Relaxed structures: Eu on ZnTe(110)

The contact is strained to fit the semiconductor's face, in one or more orientations, and the learned potential PET-MAD chose the terminations. DFT then relaxed each cell, with the semiconductor's middle held.

A periodic cell with two interfaces (Eu23Te39Zn32), relaxed in r2SCAN:
94
Lattice="0 6.1147 0 -12.9711 0 0 9.1554 2.3274 38.0684" pbc="T T T"
Te -10.809 1.529 1.081
Te -6.486 1.529 1.081
Te -2.162 1.529 1.081
Zn -8.647 6.115 1.081
Zn -4.324 6.115 1.081
Zn 0 6.115 1.081
Zn -10.809 3.057 3.243
Zn -6.486 3.057 3.243
Zn -2.162 3.057 3.243
Te -8.647 4.586 3.243
Te -4.324 4.586 3.243
Te 0 4.586 3.243
Te -10.809 1.529 5.405
Te -6.486 1.529 5.405
Te -2.162 1.529 5.405
Zn -8.647 6.115 5.405
Zn -4.324 6.115 5.405
Zn 0 6.115 5.405
Zn -6.454 3.205 7.542
Zn -10.821 3.021 7.565
Zn -2.118 3.039 7.572
Te -4.251 4.634 7.603
Te 0.031 4.634 7.63
Te -8.665 4.665 7.68
Eu -6.345 6.565 8.93
Zn -0.094 6.373 9.631
Te -2.247 1.698 9.809
Te 2.22 1.714 9.849
Eu -9.865 4.793 10.97
Te -6.731 6.083 12.088
Eu -0.009 2.398 12.25
Eu -3.234 5.905 12.288
Te 0.093 5.447 12.361
Eu -6.482 3.086 13.333
Te -3.095 2.867 13.624
Te 3.163 3.077 13.893
Eu -8.837 6.091 14.948
Eu -1.129 4.742 15.679
Eu -4.416 1.052 15.914
Zn -7.325 2.381 16.257
Zn -5.991 4.461 16.362
Te 1.563 6.244 17.105
Eu 2.829 3.23 17.699
Zn -7.041 3.537 18.428
Eu -6.906 6.567 18.695
Te -3.551 6.683 18.938
Eu -3.821 3.636 18.953
Eu -0.456 1.47 19.25
Te 2.045 3.249 21.062
Eu -7.542 3.482 21.657
Te -7.503 6.544 21.841
Te -4.217 3.501 22.119
Te -0.957 6.489 22.22
Eu -4.184 6.558 22.194
Eu 2.229 6.357 22.467
Eu -0.939 3.444 22.637
Te 5.361 3.647 24.934
Eu 5.367 6.708 25.097
Eu 2.109 3.161 25.208
Eu -4.353 3.423 25.303
Eu -1.026 6.58 25.409
Te -4.368 6.475 25.514
Zn 2.4 6.131 25.928
Zn -1.251 3.537 26.101
Zn 3.618 7.174 27.782
Te 0.661 1.824 27.865
Zn -2.822 2.388 27.881
Eu 4.728 4.119 28.111
Eu 0.662 4.932 28.523
Eu -3.795 5.421 28.666
Zn 4.552 7.67 30.082
Zn -3.858 2.135 30.166
Te 6.967 3.857 30.434
Te -1.638 3.908 30.549
Zn 0.546 2.408 30.62
Te 2.765 3.794 30.639
Zn -1.654 5.385 32.664
Zn 2.67 5.385 32.664
Zn 6.993 5.385 32.664
Te -3.816 6.913 32.664
Te 0.508 6.913 32.664
Te 4.832 6.913 32.664
Zn -3.816 2.327 34.826
Zn 0.508 2.327 34.826
Zn 4.832 2.327 34.826
Te -1.654 3.856 34.826
Te 2.67 3.856 34.826
Te 6.993 3.856 34.826
Zn -1.654 5.385 36.987
Zn 2.67 5.385 36.987
Zn 6.993 5.385 36.987
Te -3.816 6.913 36.987
Te 0.508 6.913 36.987
Te 4.832 6.913 36.987

A periodic cell with two interfaces (Eu32Te41Zn35), relaxed in r2SCAN:
108
Lattice="4.3237 6.1147 0 -8.6474 6.1147 0 1.7352 2.5716 45.4298" pbc="T T T"
Zn -4.324 6.115 1.081
Zn 0 6.115 1.081
Te -6.486 7.643 1.081
Te -2.162 7.643 1.081
Te 2.162 7.643 1.081
Zn -4.324 12.229 1.081
Zn -2.162 3.057 3.243
Te -4.324 4.586 3.243
Te 0 4.586 3.243
Zn -6.486 9.172 3.243
Zn -2.162 9.172 3.243
Te -4.324 10.701 3.243
Zn -4.324 6.115 5.405
Zn 0 6.115 5.405
Te -6.486 7.643 5.405
Te -2.162 7.643 5.405
Te 2.162 7.643 5.405
Zn -4.324 12.229 5.405
Te -4.443 4.579 7.558
Zn -6.271 9.227 7.586
Te 0.074 4.569 7.665
Zn -2.488 9.043 7.652
Te -4.338 11.03 7.728
Eu 0.112 7.66 8.665
Zn -2.277 4.481 9.101
Zn -2.936 7.202 9.265
Eu -0.201 1.81 9.682
Te -5.61 7.841 9.869
Eu -2.078 10.761 10.191
Zn -1.784 5.886 11.088
Zn -2.733 3.357 11.362
Zn -0.542 3.947 12.08
Te -0.955 8.356 12.171
Te -4.25 11.829 12.304
Eu -6.23 9.229 12.74
Eu 2.116 7.495 13.812
Eu -2.205 5.737 14.146
Eu -2.435 10.646 14.774
Te 0.67 4.776 15.1
Te -4.393 7.847 15.119
Te 0.451 9.656 16.162
Te 4.114 6.683 16.413
Eu -5.71 9.779 17.218
Eu -0.928 3.525 17.667
Eu 1.031 6.814 17.74
Eu -3.963 6.279 18.138
Eu -1.7 9.298 19.131
Eu -3.637 12.52 19.439
Eu -1.044 6.109 20.921
Eu 1.817 8.607 20.997
Eu 2.281 3.68 21.057
Eu -4.788 5.747 22.064
Eu -2.858 8.981 23.124
Eu 4.578 6.784 23.169
Eu -1.116 4.412 24.223
Eu 0.519 7.898 24.37
Eu 2.433 3.563 25.011
Eu -1.521 11.028 25.999
Te 0.672 5.8 26.809
Eu 3.774 7.121 26.8
Te 1.385 9.965 26.762
Eu -2.478 7.133 27.01
Zn -4.03 9.974 27.122
Te -5.753 7.667 27.604
Eu 1.447 3.999 29.371
Eu 0.646 8.453 29.428
Zn -2.508 9.367 29.365
Zn -4.248 11.106 29.365
Te 3.821 7.627 29.919
Eu -1.706 12.471 30.745
Zn -4.641 9.302 31.107
Te 0.409 6.11 31.612
Te 0.688 10.469 32.087
Eu -2.012 8.176 32.394
Eu 3.119 7.72 33.015
Zn -1.204 4.71 33.349
Te -3.677 10.988 33.269
Eu 1.865 4.102 33.746
Eu -0.665 11.38 34.94
Te -2.541 7.345 35.499
Zn -0.68 5.431 35.622
Te -2.733 13.737 35.587
Te 1.613 6.964 35.688
Zn 4.033 5.813 35.826
Zn -2.537 8.637 37.837
Te -4.683 10.237 37.843
Zn 1.714 2.68 37.932
Te -0.516 4.095 37.893
Zn 1.699 8.617 37.868
Te -0.409 10.189 37.866
Zn -0.427 5.629 40.025
Zn 3.897 5.629 40.025
Te -2.588 7.158 40.025
Te 1.735 7.158 40.025
Zn -0.427 11.744 40.025
Te -2.588 13.272 40.025
Zn 1.735 2.572 42.187
Te -0.427 4.1 42.187
Zn -2.588 8.686 42.187
Zn 1.735 8.686 42.187
Te -4.75 10.215 42.187
Te -0.427 10.215 42.187
Zn -0.427 5.629 44.349
Zn 3.897 5.629 44.349
Te -2.588 7.158 44.349
Te 1.735 7.158 44.349
Zn -0.427 11.744 44.349
Te -2.588 13.272 44.349
